Relaxed structures from a DFT study of these cases:
- Sb on Ni's site in NiSi (Pnma)
- Sb on Si's site in NiSi (Pnma)

They can include metastable forms and reference structures, such as a clean host or a free molecule. Learned potentials proposed many of the starting structures, and made any amorphous part.

A periodic cell (Ni95SbSi96), relaxed in r2SCAN:
192
Lattice="-10.2237 10.0283 0 10.2237 10.0283 0 0 -10.0283 -11.1466" pbc="T T T"
Si 0.891 -5.854 -10.676
Si -4.199 -2.507 -10.683
Si 0.89 -2.507 -10.681
Si -9.311 0.833 -10.681
Si -4.196 0.825 -10.683
Si 0.891 0.84 -10.676
Si 6.053 0.873 -10.671
Si -4.171 4.141 -10.671
Si 0.913 4.181 -10.681
Si 6.027 4.189 -10.683
Si 0.907 7.521 -10.688
Si 6.221 -2.507 -10.29
Ni -2.597 -4.176 -10.093
Ni 2.47 -4.178 -10.052
Ni -7.712 -0.836 -10.095
Ni -2.597 -0.838 -10.093
Ni 2.47 -0.836 -10.052
Ni 7.657 -0.773 -10.086
Ni -7.714 2.502 -10.089
Ni -2.587 2.489 -10.09
Ni 2.51 2.513 -10.089
Ni 7.636 2.526 -10.09
Ni -2.566 5.788 -10.086
Ni 2.512 5.851 -10.095
Ni -0.038 -7.522 -9.408
Ni -0.044 -4.179 -9.406
Ni -5.154 -0.838 -9.412
Ni -0.044 -0.835 -9.406
Ni 5.07 -0.789 -9.36
Ni -5.154 2.491 -9.409
Ni -0.038 2.508 -9.408
Ni 5.07 2.523 -9.409
Ni -5.154 5.803 -9.36
Ni -0.041 5.851 -9.414
Ni 5.07 5.853 -9.412
Ni -0.041 9.191 -9.414
Si -1.64 -5.843 -8.819
Si -1.642 -2.507 -8.826
Si 3.456 -2.507 -8.808
Si -6.76 0.832 -8.824
Si -1.64 0.829 -8.819
Si 3.455 0.857 -8.795
Si 8.592 0.862 -8.804
Si -6.769 4.157 -8.795
Si -1.632 4.152 -8.804
Si 3.464 4.182 -8.824
Si -1.636 7.521 -8.828
Si 3.465 7.521 -8.829
Si 1.628 -4.18 -7.867
Si -3.47 -0.837 -7.9
Si 1.628 -0.834 -7.867
Si -8.584 2.508 -7.892
Si -3.47 2.5 -7.895
Si 1.639 2.506 -7.892
Si 6.754 2.514 -7.895
Si -3.453 5.832 -7.869
Si 1.642 5.851 -7.898
Si 6.754 5.851 -7.9
Si -3.453 9.211 -7.869
Si 1.642 9.191 -7.898
Ni 0.038 -5.854 -7.303
Ni 0.038 -2.507 -7.307
Ni -5.072 0.84 -7.318
Ni 0.038 0.84 -7.303
Ni 5.151 0.845 -7.298
Ni -5.072 4.169 -7.298
Ni 0.046 4.18 -7.308
Ni 5.151 4.174 -7.318
Ni -5.066 7.521 -7.316
Ni 0.041 7.521 -7.306
Ni 5.146 7.521 -7.313
Ni 0.046 10.862 -7.308
Ni -2.511 -2.507 -6.633
Ni 2.599 -2.507 -6.616
Ni -2.512 0.832 -6.629
Ni 2.591 0.838 -6.614
Ni -7.632 4.176 -6.614
Ni -2.51 4.166 -6.619
Ni 2.593 4.169 -6.632
Ni 7.711 4.183 -6.629
Ni -2.512 7.521 -6.628
Ni 2.592 7.521 -6.625
Ni -2.51 10.877 -6.619
Ni 2.593 10.873 -6.632
Si 4.199 5.837 -6.058
Si 4.199 9.205 -6.058
Si -0.902 -4.177 -6.044
Si -0.902 -0.837 -6.044
Si 4.2 -0.835 -6.039
Si -6.027 2.508 -6.037
Si -0.913 2.506 -6.043
Si 4.197 2.506 -6.037
Si -6.024 5.849 -6.039
Si -0.914 5.848 -6.04
Si -0.914 9.194 -6.04
Si -0.913 12.536 -6.043
Si 0.917 -2.507 -5.111
Si 0.912 0.832 -5.104
Si -4.198 0.858 -5.133
Si -4.2 4.184 -5.112
Si 0.895 4.167 -5.124
Si 6.025 4.157 -5.133
Si -4.195 7.521 -5.112
Si 0.911 7.521 -5.119
Si 6.021 7.521 -5.146
Si -4.2 10.859 -5.112
Si 0.895 10.876 -5.124
Si 0.912 14.21 -5.104
Ni 2.503 5.77 -4.55
Ni 2.503 9.272 -4.55
Ni -2.591 -0.835 -4.547
Ni 2.519 -0.836 -4.52
Ni -2.592 2.524 -4.528
Ni 2.515 2.504 -4.52
Ni 7.633 5.85 -4.547
Ni -7.705 5.851 -4.52
Ni -2.595 5.85 -4.526
Ni -2.595 9.192 -4.526
Ni -2.592 12.519 -4.528
Ni 2.515 12.539 -4.52
Ni 5.087 5.828 -3.861
Ni 5.087 9.215 -3.861
Ni -0.038 -0.846 -3.84
Ni -5.148 2.517 -3.845
Ni -0.036 2.517 -3.846
Ni 5.076 2.497 -3.845
Ni -5.152 5.855 -3.843
Ni -0.039 5.853 -3.845
Ni -5.152 9.187 -3.843
Ni -0.039 9.189 -3.845
Ni -0.036 12.525 -3.846
Ni -0.038 15.889 -3.84
Si 3.253 7.521 -3.447
Si 3.469 0.831 -3.253
Si -1.59 0.875 -3.291
Si -6.755 4.183 -3.253
Si -1.639 4.191 -3.252
Si -1.647 7.521 -3.257
Si -1.639 10.852 -3.252
Si -1.59 14.167 -3.291
Si 3.48 4.155 -3.238
Si -6.756 7.521 -3.249
Si 8.573 7.521 -3.245
Si 3.48 10.887 -3.238
Si 6.896 5.672 -2.412
Si 6.896 9.371 -2.412
Si -3.461 2.54 -2.337
Si 1.637 2.492 -2.333
Si 1.63 5.829 -2.319
Si -3.472 5.853 -2.328
Si -8.58 9.188 -2.324
Si -3.472 9.19 -2.328
Si 1.63 9.213 -2.319
Si -3.461 12.503 -2.337
Si 1.637 12.55 -2.333
Si 1.644 15.883 -2.324
Ni 0.047 0.835 -1.731
Ni 5.174 4.124 -1.739
Ni -5.076 4.19 -1.736
Ni 0.037 4.183 -1.734
Ni -5.074 7.521 -1.734
Ni 0.019 7.521 -1.733
Sb 5.112 7.521 -1.673
Ni -5.076 10.853 -1.736
Ni 0.037 10.859 -1.734
Ni 5.174 10.919 -1.739
Ni 0.047 14.207 -1.731
Ni 0.04 17.55 -1.734
Ni 2.564 4.147 -1.053
Ni -2.515 4.188 -1.052
Ni -7.629 7.521 -1.051
Ni -2.522 7.521 -1.056
Ni 2.544 7.521 -1.081
Ni 7.658 7.521 -1.064
Ni -7.63 10.859 -1.053
Ni -2.515 10.855 -1.052
Ni 2.564 10.896 -1.053
Ni 2.594 14.212 -1.053
Ni 7.734 10.924 -1.043
Ni -2.49 14.147 -1.043
Si -0.896 2.519 -0.458
Si -6.029 5.855 -0.461
Si -0.92 5.852 -0.463
Si -6.029 9.187 -0.461
Si -0.92 9.19 -0.463
Si 9.312 9.193 -0.471
Si -6.029 12.51 -0.454
Si -0.896 12.523 -0.458
Si 4.195 12.561 -0.454
Si -0.912 15.878 -0.471
Si 4.145 5.595 -0.297
Si 4.145 9.448 -0.297

A periodic cell (Ni96SbSi95), relaxed in r2SCAN:
192
Lattice="-10.2237 10.0283 0 10.2237 10.0283 0 0 -10.0283 -11.1466" pbc="T T T"
Si 0.914 -5.853 -10.683
Si -4.197 -2.507 -10.686
Si 0.914 -2.507 -10.682
Si 6.026 -2.507 -10.683
Si -9.311 0.836 -10.675
Si -4.199 0.837 -10.687
Si 0.914 0.839 -10.683
Si 6.021 0.841 -10.676
Si -4.203 4.173 -10.676
Si 0.913 4.178 -10.675
Si 6.025 4.177 -10.687
Si 0.912 7.521 -10.681
Ni -2.593 -4.188 -10.115
Ni 2.519 -4.178 -10.095
Ni -7.713 -0.83 -10.096
Ni -2.593 -0.827 -10.115
Ni 2.519 -0.836 -10.095
Ni 7.626 -0.835 -10.094
Ni -7.709 2.508 -10.094
Ni -2.597 2.506 -10.091
Ni 2.514 2.506 -10.094
Ni 7.627 2.509 -10.091
Ni -2.597 5.849 -10.094
Ni 2.511 5.845 -10.096
Ni -0.044 -7.521 -9.412
Ni -0.032 -4.185 -9.421
Ni -5.158 -0.834 -9.424
Ni -0.032 -0.829 -9.421
Ni 5.074 -0.837 -9.413
Ni -5.151 2.502 -9.409
Ni -0.044 2.506 -9.412
Ni 5.073 2.512 -9.409
Ni 5.065 5.848 -9.424
Ni -5.15 5.851 -9.413
Ni -0.044 5.852 -9.412
Ni -0.044 9.191 -9.412
Si -1.612 -2.507 -8.883
Si -1.641 -5.85 -8.828
Si 3.473 -2.507 -8.826
Si -6.758 0.839 -8.827
Si -1.641 0.836 -8.828
Si 3.474 0.834 -8.826
Si 8.58 0.836 -8.825
Si -6.75 4.18 -8.826
Si -1.644 4.178 -8.825
Si 3.465 4.175 -8.827
Si -1.644 7.521 -8.824
Si 3.443 7.521 -8.844
Si 1.646 -4.181 -7.9
Si -3.462 -0.833 -7.936
Si 1.646 -0.833 -7.9
Si -8.586 2.518 -7.907
Si -3.469 2.506 -7.895
Si 1.638 2.496 -7.907
Si 6.754 2.508 -7.895
Si 1.635 5.841 -7.896
Si 6.762 5.847 -7.936
Si -3.469 5.851 -7.897
Si -3.469 9.192 -7.897
Si 1.635 9.201 -7.896
Ni 5.111 7.521 -7.365
Ni 0.044 -5.856 -7.315
Ni 0.056 -2.507 -7.316
Ni -5.072 0.834 -7.315
Ni 0.044 0.841 -7.315
Ni 5.153 0.832 -7.308
Ni -5.07 4.182 -7.308
Ni 0.035 4.176 -7.307
Ni 5.152 4.18 -7.315
Ni -5.072 7.521 -7.307
Ni 0.039 7.521 -7.305
Ni 0.035 10.867 -7.307
Ni -2.428 -2.507 -6.736
Ni 2.598 -2.507 -6.63
Ni -2.512 0.831 -6.633
Ni 2.599 0.836 -6.629
Ni 2.577 4.149 -6.631
Ni -7.625 4.179 -6.629
Ni -2.517 4.177 -6.628
Ni 7.712 4.183 -6.633
Ni -2.517 7.521 -6.627
Ni 2.582 7.521 -6.63
Ni -2.517 10.865 -6.628
Ni 2.577 10.893 -6.631
Si 4.122 5.802 -6.078
Si 4.122 9.24 -6.078
Si -0.884 -4.191 -6.046
Si -0.884 -0.823 -6.046
Si 4.197 -0.837 -6.038
Si -6.025 2.514 -6.039
Si -0.914 2.505 -6.038
Si 4.199 2.501 -6.039
Si -0.916 5.848 -6.038
Si -6.026 5.852 -6.038
Si -0.916 9.194 -6.038
Si -0.914 12.537 -6.038
Si 0.92 -2.507 -5.11
Si 0.917 0.838 -5.114
Si -4.201 0.862 -5.124
Si -4.196 4.18 -5.111
Si 0.908 4.176 -5.109
Si 6.022 4.153 -5.124
Si -4.197 7.521 -5.11
Si 0.906 7.521 -5.108
Sb 6.064 7.521 -5.054
Si -4.196 10.863 -5.111
Si 0.908 10.867 -5.109
Si 0.917 14.204 -5.114
Ni 2.518 -0.835 -4.52
Ni -2.522 -0.728 -4.485
Ni -2.591 2.51 -4.518
Ni 2.513 2.494 -4.522
Ni 7.701 5.742 -4.485
Ni -7.705 5.849 -4.52
Ni -2.595 5.848 -4.521
Ni 2.503 5.847 -4.509
Ni -2.595 9.194 -4.521
Ni 2.503 9.195 -4.509
Ni -2.591 12.533 -4.518
Ni 2.513 12.549 -4.522
Ni -0.027 -0.835 -3.84
Ni -5.153 2.514 -3.839
Ni -0.034 2.51 -3.838
Ni 5.071 2.5 -3.839
Ni 5.017 5.73 -3.78
Ni -5.149 5.849 -3.841
Ni -0.039 5.848 -3.838
Ni -5.149 9.193 -3.841
Ni -0.039 9.194 -3.838
Ni 5.017 9.312 -3.78
Ni -0.034 12.532 -3.838
Ni -0.027 15.877 -3.84
Si -6.751 7.521 -3.251
Si -1.64 7.521 -3.254
Si 3.47 0.831 -3.247
Si -1.621 0.879 -3.209
Si 3.437 4.147 -3.232
Si -6.753 4.183 -3.247
Si -1.641 4.18 -3.249
Si 3.45 7.521 -3.229
Si 8.6 7.521 -3.248
Si -1.641 10.863 -3.249
Si 3.437 10.896 -3.232
Si -1.621 14.163 -3.209
Si -3.472 2.514 -2.318
Si 1.641 2.499 -2.318
Si 1.635 5.846 -2.31
Si 6.749 5.82 -2.3
Si -3.469 5.851 -2.324
Si -8.579 9.189 -2.32
Si -3.469 9.191 -2.324
Si 1.635 9.196 -2.31
Si 6.749 9.222 -2.3
Si -3.472 12.529 -2.318
Si 1.641 12.543 -2.318
Si 1.645 15.881 -2.32
Ni 0.051 0.837 -1.719
Ni -5.074 4.181 -1.734
Ni 0.04 4.173 -1.734
Ni 5.142 4.155 -1.719
Ni -5.071 7.521 -1.734
Ni 0.039 7.521 -1.733
Ni 5.145 7.521 -1.731
Ni -5.074 10.862 -1.734
Ni 0.04 10.87 -1.734
Ni 5.142 10.888 -1.719
Ni 0.051 14.205 -1.719
Ni 0.041 17.55 -1.727
Ni -2.516 4.182 -1.055
Ni -7.629 7.521 -1.051
Ni -2.517 7.521 -1.057
Ni 7.7 7.521 -1.063
Ni -2.516 10.861 -1.055
Ni 2.593 4.172 -1.047
Ni 2.595 7.521 -1.046
Ni -7.63 10.86 -1.05
Ni 2.593 10.87 -1.047
Ni 7.711 10.877 -1.033
Ni -2.513 14.193 -1.033
Ni 2.593 14.211 -1.05
Si -0.913 2.511 -0.456
Si -0.908 5.847 -0.472
Si 4.199 5.845 -0.464
Si -6.029 5.851 -0.467
Si -6.029 9.192 -0.467
Si -0.908 9.195 -0.472
Si 4.199 9.197 -0.464
Si 9.307 9.191 -0.462
Si -6.029 12.524 -0.455
Si -0.913 12.531 -0.456
Si 4.195 12.546 -0.455
Si -0.916 15.88 -0.462
